Relaxed structures: Fm-3m Co2FeGa(100) on Pm-3m BaNbO3(100)

1 cell of Co2FeGa(100) on 1 of BaNbO3(100), with [01-1] along [010]; the film is strained by +2.2% and +2.2% in the plane and −2.5% along its normal. The learned potential PET-MAD placed the film on the substrate, for up to three pairs of terminations. DFT then relaxed up to 6 Å on each side of the interface, with the rest of the substrate held and the rest of the film rigid, and the same atoms of each slab alone.

The interface (3 Ba, 10 Co, 5 Fe, 5 Ga, 3 Nb and 9 O atoms), relaxed in r2SCAN+rVV10:
35
Lattice="4.0871 0 0 0 4.0871 0 0 0 38.4" pbc="T T F"
O 2.041 2.039 6.957
Ba 0.006 4.086 7.041
O 0 2.042 8.97
Nb 2.043 2.041 8.97
O 2.045 4.084 8.97
O 2.043 2.043 11.021
Ba 4.085 4.083 11.055
Nb 2.043 2.042 13.09
O 4.086 2.042 13.054
O 2.043 4.086 13.057
O 2.043 2.043 15.092
Ba 0 4.087 15.176
O 2.044 0 17.064
O 0 2.044 17.078
Nb 2.044 2.044 17.204
Fe 2.045 0.002 19.057
Ga 0.001 2.045 19.157
Co 0.001 0.002 20.417
Co 2.045 2.046 20.395
Ga 2.045 0.003 21.814
Fe 0.002 2.046 21.857
Co 0.002 0.003 23.198
Co 2.045 2.046 23.192
Fe 2.045 0.003 24.586
Ga 0.002 2.046 24.586
Co 0.002 0.003 25.964
Co 2.045 2.046 25.964
Ga 2.045 0.003 27.343
Fe 0.002 2.046 27.343
Co 0.002 0.003 28.721
Co 2.045 2.046 28.721
Fe 2.045 0.003 30.099
Ga 0.002 2.046 30.099
Co 0.002 0.003 31.477
Co 2.045 2.046 31.477

The strained slab of Fm-3m Co2FeGa(100) alone (10 Co, 5 Fe and 5 Ga atoms), relaxed in r2SCAN+rVV10:
20
Lattice="4.0871 0 0 0 4.0871 0 0 0 25.6" pbc="T T F"
Ga 0.006 2.051 6.564
Fe 2.049 0.006 6.654
Co 0.005 0.007 7.876
Co 2.05 2.05 7.876
Ga 2.049 0.006 9.345
Fe 0.006 2.05 9.362
Co 0.006 0.007 10.701
Co 2.049 2.05 10.701
Fe 2.049 0.007 12.111
Ga 0.006 2.05 12.111
Co 0.006 0.007 13.489
Co 2.049 2.05 13.489
Ga 2.049 0.007 14.868
Fe 0.006 2.05 14.868
Co 0.006 0.007 16.246
Co 2.049 2.05 16.246
Fe 2.049 0.007 17.624
Ga 0.006 2.05 17.624
Co 0.006 0.007 19.002
Co 2.049 2.05 19.002

The interface (3 Ba, 10 Co, 5 Fe, 5 Ga, 3 Nb and 9 O atoms), relaxed in r2SCAN+rVV10:
35
Lattice="4.0871 0 0 0 4.0871 0 0 0 38.4" pbc="T T F"
O 2.041 2.039 7.005
Ba 0.006 4.086 7.089
O 0 2.042 9.018
Nb 2.043 2.041 9.018
O 2.045 4.084 9.018
O 2.043 2.043 11.069
Ba 4.085 4.083 11.103
Nb 2.042 2.042 13.148
O 4.086 2.042 13.102
O 2.043 4.085 13.102
O 2.043 2.042 15.146
Ba 4.086 4.085 15.245
O 4.087 2.042 17.076
O 2.043 4.086 17.076
Nb 2.043 2.042 17.329
Co 0 2.042 19.009
Co 2.043 4.086 19.009
Ga 0 4.086 20.301
Fe 2.043 2.042 20.35
Co 0 2.042 21.708
Co 2.043 4.086 21.708
Ga 2.043 2.042 23.097
Fe 0 4.086 23.083
Co 0 2.042 24.469
Co 2.043 4.086 24.469
Fe 2.043 2.042 25.847
Ga 0 4.086 25.847
Co 0 2.042 27.226
Co 2.043 4.086 27.226
Ga 2.043 2.042 28.604
Fe 0 4.086 28.604
Co 0 2.042 29.982
Co 2.043 4.086 29.982
Fe 2.043 2.042 31.361
Ga 0 4.086 31.361

The strained slab of Fm-3m Co2FeGa(100) alone (10 Co, 5 Fe and 5 Ga atoms), relaxed in r2SCAN+rVV10:
20
Lattice="4.0871 0 0 0 4.0871 0 0 0 25.6" pbc="T T F"
Co 2.043 0 6.487
Co 4.087 2.043 6.487
Ga 4.087 0 7.92
Fe 2.043 2.043 8.003
Co 2.043 0 9.34
Co 4.087 2.043 9.34
Fe 4.087 0 10.728
Ga 2.043 2.044 10.738
Co 2.043 0 12.111
Co 4.087 2.044 12.111
Ga 4.087 0 13.489
Fe 2.043 2.044 13.489
Co 2.043 0 14.868
Co 4.087 2.044 14.868
Fe 4.087 0 16.246
Ga 2.043 2.044 16.246
Co 2.043 0 17.624
Co 4.087 2.044 17.624
Ga 4.087 0 19.002
Fe 2.043 2.044 19.002
